Relaxed structures from a DFT study of Al substituting for Ru at the asymmetric 52.2° grain boundary (3 -4 0)/(2 -11 10) (Σ75) in CsCl-type RuAl

They can include metastable forms and reference structures, such as a clean host or a free molecule. Learned potentials proposed many of the starting structures, and made any amorphous part.

A form of the boundary (Al157Ru149), relaxed in r2SCAN:
306
Lattice="8.9491 0 0.0036 -2.983 14.9152 0.0111 -2.5363 1.1376 31.0857" pbc="T T T"
Al 0.003 5.375 0.328
Al 2.992 5.379 0.334
Al 5.976 5.375 0.325
Ru 1.502 3.303 0.642
Ru 4.485 3.303 0.644
Ru 7.467 3.298 0.64
Al 0.016 1.203 0.915
Al 2.993 1.208 0.915
Al 5.967 1.205 0.934
Ru -1.474 14.008 1.135
Ru 1.48 13.999 1.142
Ru 4.472 14.012 1.156
Al 0.001 11.911 1.456
Al 2.97 11.919 1.459
Al 5.947 11.925 1.46
Ru 1.479 9.837 1.794
Ru 4.453 9.842 1.787
Ru -1.509 9.853 1.786
Al 2.966 7.741 2.06
Al -0.017 7.755 2.053
Al 5.958 7.755 2.052
Ru 4.494 5.671 2.441
Ru 1.476 5.67 2.45
Ru 7.462 5.676 2.464
Al 0.002 3.599 2.761
Al 3.011 3.607 2.757
Al 5.993 3.6 2.773
Ru 1.527 1.513 2.983
Ru 4.489 1.505 2.995
Ru 7.48 1.509 2.982
Al -2.927 14.301 3.148
Al 0.032 14.3 3.199
Al 2.934 14.295 3.164
Ru -1.495 12.217 3.546
Ru 1.471 12.188 3.579
Ru 4.446 12.232 3.567
Al -0.046 10.153 3.922
Al 2.951 10.152 3.913
Al 5.926 10.163 3.891
Ru -1.529 8.043 4.124
Ru 1.437 8.05 4.134
Ru 4.451 8.035 4.115
Al 2.961 5.962 4.54
Al 0.012 5.967 4.642
Al 5.988 5.965 4.627
Ru 1.515 3.911 4.866
Ru 4.517 3.912 4.885
Ru 7.503 3.898 4.944
Al 0.066 1.805 5.021
Al 6.001 1.827 5.044
Al 3.041 1.84 5.074
Ru 4.499 14.583 5.128
Ru -1.44 14.589 5.244
Ru 1.539 14.57 5.308
Al -0.014 12.51 5.633
Al 5.943 12.504 5.596
Al 2.919 12.485 5.661
Al 2.927 8.341 5.983
Al -0.113 8.32 6.059
Al 5.901 8.4 6.066
Ru -1.597 10.513 6.054
Ru 4.388 10.488 6.089
Ru 1.378 10.419 6.232
Ru 4.371 6.301 6.669
Ru -1.478 6.378 6.813
Al 3.003 4.134 6.916
Al 0.123 4.231 7.01
Ru 1.568 6.395 7.042
Al 6.025 4.289 7.064
Al -2.974 14.759 7.053
Al 3.156 14.914 7.103
Ru 1.516 2.033 7.185
Ru 4.652 2.115 7.245
Ru 7.576 2.067 7.182
Al 0.11 15.026 7.162
Ru -1.495 9.238 8.199
Al 5.777 7.343 8.337
Ru 3.338 8.491 8.294
Al 0.901 8.644 8.341
Al 2.623 10.946 8.258
Ru -2.614 12.311 8.292
Al 5.191 10.129 8.377
Al -0.186 11.464 8.431
Ru 1.499 13.419 8.514
Al 3.982 13.05 8.875
Al -1.33 14.329 9.204
Ru 5.152 15.161 9.212
Ru 3.131 1.443 9.323
Ru 2.134 4.296 9.306
Al 5.6 0.849 9.417
Ru 7.07 2.958 9.375
Al 0.662 2.257 9.493
Al 4.582 3.534 9.567
Al -0.269 5.01 9.749
Ru 6.216 5.513 9.807
Al 3.757 6.361 9.862
Ru 1.345 6.949 9.999
Al -1.168 7.657 10.205
Ru 5.31 8.454 10.37
Ru 0.283 9.818 10.439
Al -2.162 10.545 10.511
Ru 4.217 11.161 10.485
Al 2.72 9.072 10.59
Al 1.753 11.95 10.797
Ru -0.695 12.574 10.757
Al -3.202 13.27 10.964
Ru 3.237 13.991 11.073
Al 0.738 14.656 11.154
Ru 1.203 0.502 11.346
Al 7.627 1.242 11.462
Ru 5.128 1.902 11.536
Al 2.657 2.631 11.541
Ru 0.171 3.299 11.649
Al 6.649 3.972 11.836
Ru 4.173 4.684 11.792
Al 1.721 5.331 11.929
Ru -0.746 6.038 12.051
Al 5.733 6.705 12.154
Ru 3.251 7.398 12.296
Al 0.759 8.113 12.34
Ru -1.728 8.83 12.454
Al 4.713 9.542 12.589
Ru 2.226 10.249 12.672
Al -0.25 10.929 12.739
Ru -2.734 11.608 12.804
Al 3.739 12.293 12.92
Ru 1.233 13.018 13.057
Al -1.246 13.673 13.129
Ru -3.746 14.398 13.26
Ru 3.196 0.888 13.445
Al 2.713 15.095 13.365
Al 0.694 1.606 13.585
Ru 7.157 2.289 13.698
Al 4.669 3.01 13.777
Ru 2.196 3.669 13.84
Al -0.281 4.364 13.96
Ru 6.185 5.072 14.074
Al 3.708 5.729 14.161
Ru 1.224 6.446 14.241
Al -1.255 7.148 14.342
Ru 5.205 7.833 14.447
Al 2.721 8.539 14.551
Ru 0.241 9.228 14.642
Al -2.246 9.922 14.721
Ru 4.218 10.627 14.848
Al 1.726 11.325 14.956
Ru -0.756 12.01 15.028
Al -3.232 12.694 15.106
Ru 3.223 13.397 15.224
Al 0.734 14.105 15.347
Ru -1.754 14.793 15.433
Al -1.262 0.582 15.543
Ru 5.196 1.285 15.653
Al 2.709 1.974 15.739
Ru 0.219 2.681 15.862
Al 6.674 3.384 15.98
Ru 4.198 4.069 16.058
Al 1.716 4.753 16.13
Ru -0.776 5.451 16.238
Al 5.688 6.156 16.365
Ru 3.201 6.85 16.444
Al 0.721 7.539 16.534
Ru -1.763 8.245 16.638
Al 4.697 8.93 16.744
Ru 2.218 9.632 16.844
Al -0.266 10.349 16.925
Ru -2.743 11.006 17.012
Al 3.723 11.714 17.125
Ru 1.246 12.409 17.245
Al -1.227 13.068 17.309
Ru -3.715 13.789 17.388
Al 2.748 14.473 17.5
Ru 0.246 15.191 17.641
Al 0.729 0.983 17.721
Ru 7.188 1.68 17.825
Al 4.688 2.405 17.956
Ru 2.209 3.06 18.029
Al -0.297 3.785 18.165
Ru 6.176 4.471 18.282
Al 3.692 5.149 18.347
Ru 1.216 5.83 18.414
Al -1.271 6.536 18.497
Ru 5.171 7.248 18.631
Al 2.683 7.965 18.746
Ru 0.191 8.681 18.79
Al -2.291 9.373 18.931
Ru 4.188 10.04 19.035
Al 1.722 10.748 19.157
Al -3.207 12.107 19.25
Ru -0.731 11.394 19.293
Ru 3.271 12.779 19.437
Al 0.785 13.447 19.545
Ru -1.686 14.176 19.55
Al -4.184 14.836 19.623
Ru 2.239 15.576 19.74
Al 2.704 1.422 19.932
Ru 0.205 2.087 20.013
Al 6.644 2.808 20.122
Ru 4.138 3.504 20.328
Al 1.689 4.129 20.289
Al 0.722 7.006 20.496
Ru -0.774 4.917 20.6
Al 5.604 5.533 20.575
Ru 3.159 6.26 20.647
Ru -1.868 7.624 20.716
Al 4.61 8.421 20.881
Ru 2.097 9.13 21.087
Al -0.314 9.717 21.224
Ru -2.773 10.565 21.279
Al 3.711 11.068 21.337
Al -1.139 12.545 21.519
Al 2.78 13.821 21.592
Ru -3.628 13.12 21.711
Al -2.157 15.229 21.669
Ru 1.308 11.782 21.779
Ru 0.311 14.635 21.763
Ru -1.71 0.918 21.873
Al 4.772 1.749 21.882
Al -0.54 3.028 22.211
Ru 1.943 2.659 22.572
Al 3.629 4.614 22.655
Al -1.749 5.949 22.708
Al 2.542 7.434 22.744
Al -2.335 8.735 22.748
Ru 6.056 3.767 22.794
Al 0.819 5.132 22.828
Ru 0.104 7.587 22.792
Ru 4.938 6.84 22.887
Ru -1.21 13.963 23.84
Al 3.332 1.053 23.923
Ru -4.134 14.011 23.904
Ru 1.926 14.045 23.901
Al 0.286 1.164 23.982
Al 6.416 1.319 24.033
Ru 1.875 9.683 24.044
Al -2.583 11.79 24.022
Al 3.32 11.848 24.075
Al 0.44 11.944 24.169
Ru 4.921 9.701 24.273
Ru -0.929 9.777 24.416
Ru 2.064 5.66 24.854
Ru -0.946 5.59 24.997
Ru 5.039 5.566 25.032
Al -2.459 7.679 25.02
Al 3.555 7.758 25.027
Al 0.515 7.738 25.102
Al 0.523 3.593 25.425
Al -2.501 3.575 25.49
Al 3.456 3.569 25.452
Ru 1.903 1.508 25.778
Ru 4.882 1.489 25.842
Ru -1.056 1.496 25.958
Al 0.401 14.238 26.012
Al -2.559 14.251 26.042
Ru -4.06 12.18 26.142
Al 3.377 14.274 26.065
Ru -1.075 12.166 26.2
Ru 1.927 12.167 26.219
Al 3.43 10.111 26.444
Al -2.546 10.114 26.459
Al 0.482 10.116 26.545
Ru -1.008 8.043 26.97
Ru 2.005 8.029 26.951
Ru 4.971 8.036 26.961
Al -2.484 5.915 27.195
Al 0.492 5.927 27.173
Al 3.489 5.926 27.164
Ru -1.004 3.846 27.519
Ru 1.971 3.89 27.507
Ru 4.937 3.861 27.54
Al 0.508 1.783 27.922
Al 3.41 1.778 27.887
Al 6.369 1.777 27.938
Ru -4.038 14.569 28.104
Ru -1.047 14.574 28.091
Ru 1.915 14.566 28.103
Al -2.55 12.478 28.313
Al 0.431 12.472 28.328
Al 3.44 12.48 28.325
Ru -4.02 10.402 28.622
Ru -1.052 10.407 28.645
Ru 1.966 10.408 28.636
Al -2.516 8.323 29.034
Al 0.476 8.337 29.026
Al 3.459 8.324 29.033
Ru -1.01 6.236 29.299
Ru 1.963 6.241 29.292
Ru 4.952 6.225 29.299
Al -2.505 4.153 29.626
Al 0.473 4.159 29.627
Al 3.442 4.167 29.63
Ru -1.03 2.067 29.93
Ru 1.962 2.079 29.944
Ru 4.916 2.07 29.951
Al -2.525 14.873 30.152
Al 0.449 14.871 30.171
Al 3.426 14.875 30.171
Ru -4.025 12.78 30.446
Ru -1.043 12.775 30.441
Ru 1.94 12.776 30.444
Al -2.534 10.704 30.761
Al 0.45 10.699 30.752
Al 3.439 10.704 30.758
Ru -4.028 8.595 31.086
Ru -1.033 8.621 31.084
Ru 1.939 8.595 31.088

The guest in the perfect crystal (Al73Ru71), relaxed in r2SCAN:
144
Lattice="13.3405 0 0 -6.6703 11.9321 0 -2.6681 5.9661 12.0065" pbc="T T T"
Ru 0.001 0.002 0.002
Al 6.672 0.002 0.002
Ru 6.673 2.877 0.001
Ru 0.001 2.99 0.002
Ru 0.002 5.982 0
Ru 6.671 5.955 0.003
Ru 6.673 8.946 0.002
Ru 0 9.059 0.003
Al 11.33 1.488 0.669
Al 4.561 1.578 0.706
Al -1.993 4.487 0.676
Al 4.676 4.463 0.666
Al -1.993 7.47 0.666
Al 4.677 7.451 0.676
Al -2.11 10.36 0.706
Al 4.661 10.448 0.669
Ru 2.628 3.014 1.349
Ru 9.348 2.995 1.338
Ru 2.668 5.964 1.333
Ru 9.336 5.971 1.337
Ru 2.679 8.945 1.34
Ru -4.01 11.934 1.336
Ru 2.57 11.933 1.285
Ru -4.041 8.919 1.35
Al 0.656 1.488 2.003
Al 0.646 4.493 2.005
Al 7.336 4.465 1.997
Al 7.316 7.443 2.01
Al 0.668 7.473 1.993
Al 7.327 10.446 2.001
Al 7.374 1.58 2.109
Al 0.703 10.359 2.111
Ru -1.285 11.936 2.571
Ru -1.337 2.981 2.672
Ru 5.331 2.992 2.679
Ru -1.334 5.976 2.673
Ru 5.334 5.961 2.671
Ru -1.339 8.943 2.677
Ru 5.334 8.956 2.674
Ru 5.326 11.933 2.668
Al 3.333 4.483 3.344
Al 10.013 4.484 3.336
Al -3.337 7.453 3.347
Al 3.343 7.451 3.334
Al -3.324 10.451 3.328
Al 3.326 10.45 3.329
Al -3.327 13.417 3.331
Al 3.327 13.42 3.326
Ru 1.334 2.987 3.999
Ru 8.019 3.015 4.044
Ru 1.33 5.972 4.001
Ru 8.004 5.965 4.011
Ru 1.347 8.921 4.041
Ru 8.008 8.952 4.003
Ru -5.342 11.928 3.997
Ru 1.334 11.939 4.006
Al -0.667 4.475 4.669
Al 6 4.482 4.68
Al -0.673 7.457 4.68
Al 6.007 7.458 4.67
Al -0.667 10.447 4.656
Al 6.003 10.442 4.671
Al -0.668 13.421 4.659
Al 6.005 13.426 4.667
Ru 4.002 2.984 5.339
Ru 10.673 2.984 5.338
Ru -2.664 5.966 5.342
Ru 4.007 5.97 5.342
Ru 4.003 8.948 5.336
Ru -2.671 8.956 5.34
Ru -2.665 11.931 5.329
Ru 4.009 11.938 5.334
Al 2.001 4.482 5.997
Al 8.677 4.492 6.03
Al 2.004 7.441 6.019
Al 8.673 7.455 6.007
Al -4.668 10.447 6.003
Al 2.001 10.462 5.991
Al -4.672 13.41 5.98
Al 2.005 13.42 6.013
Ru -0.004 5.964 6.676
Ru 6.67 5.971 6.681
Ru 6.676 8.946 6.67
Ru 0.002 8.954 6.674
Ru -0.002 11.933 6.668
Ru 6.67 11.936 6.668
Ru -6.667 14.918 6.672
Ru 0.004 14.918 6.671
Al -2 4.476 7.343
Al -1.998 7.46 7.34
Al -2.002 10.445 7.34
Al 4.678 10.445 7.33
Al -1.995 13.42 7.33
Al 4.672 13.427 7.341
Al 4.673 4.481 7.35
Al 4.672 7.455 7.354
Ru 2.671 5.963 8.004
Ru 9.347 5.974 8.013
Ru -4.003 8.95 8.007
Ru 2.658 8.982 7.969
Ru -3.998 11.937 8
Ru 2.675 11.931 8.009
Ru -4.014 14.887 7.966
Ru 2.671 14.915 8.011
Al 0.679 4.482 8.684
Al 7.332 4.485 8.679
Al 0.679 7.452 8.681
Al 7.329 7.451 8.682
Al 7.342 10.45 8.664
Al 0.662 10.451 8.676
Al -6.008 13.418 8.674
Al 0.672 13.419 8.666
Ru -1.321 5.969 9.342
Ru -1.329 8.946 9.336
Ru 5.344 8.959 9.333
Ru -1.329 11.941 9.34
Ru 5.339 11.926 9.338
Ru -1.326 14.91 9.331
Ru 5.343 14.921 9.339
Ru 5.289 5.966 9.439
Al 3.302 7.543 9.899
Al -3.369 16.322 9.901
Al -3.322 7.456 10.009
Al 3.337 10.43 10.018
Al -3.311 10.46 10
Al -3.331 13.437 10.013
Al 3.359 13.41 10.005
Al 3.35 16.414 10.006
Ru 1.434 5.969 10.725
Ru 8.015 5.968 10.674
Ru 1.326 8.957 10.67
Ru 8.046 8.983 10.66
Ru -5.331 11.931 10.673
Ru 1.338 11.938 10.678
Ru -5.342 14.908 10.672
Ru 1.377 14.888 10.661
Al -0.656 7.454 11.342
Al 6.115 7.542 11.304
Al 5.998 10.432 11.345
Al -0.672 10.451 11.334
Al -0.671 13.439 11.345
Al 5.998 13.415 11.334
Al -0.556 16.325 11.304
Al -7.325 16.414 11.342
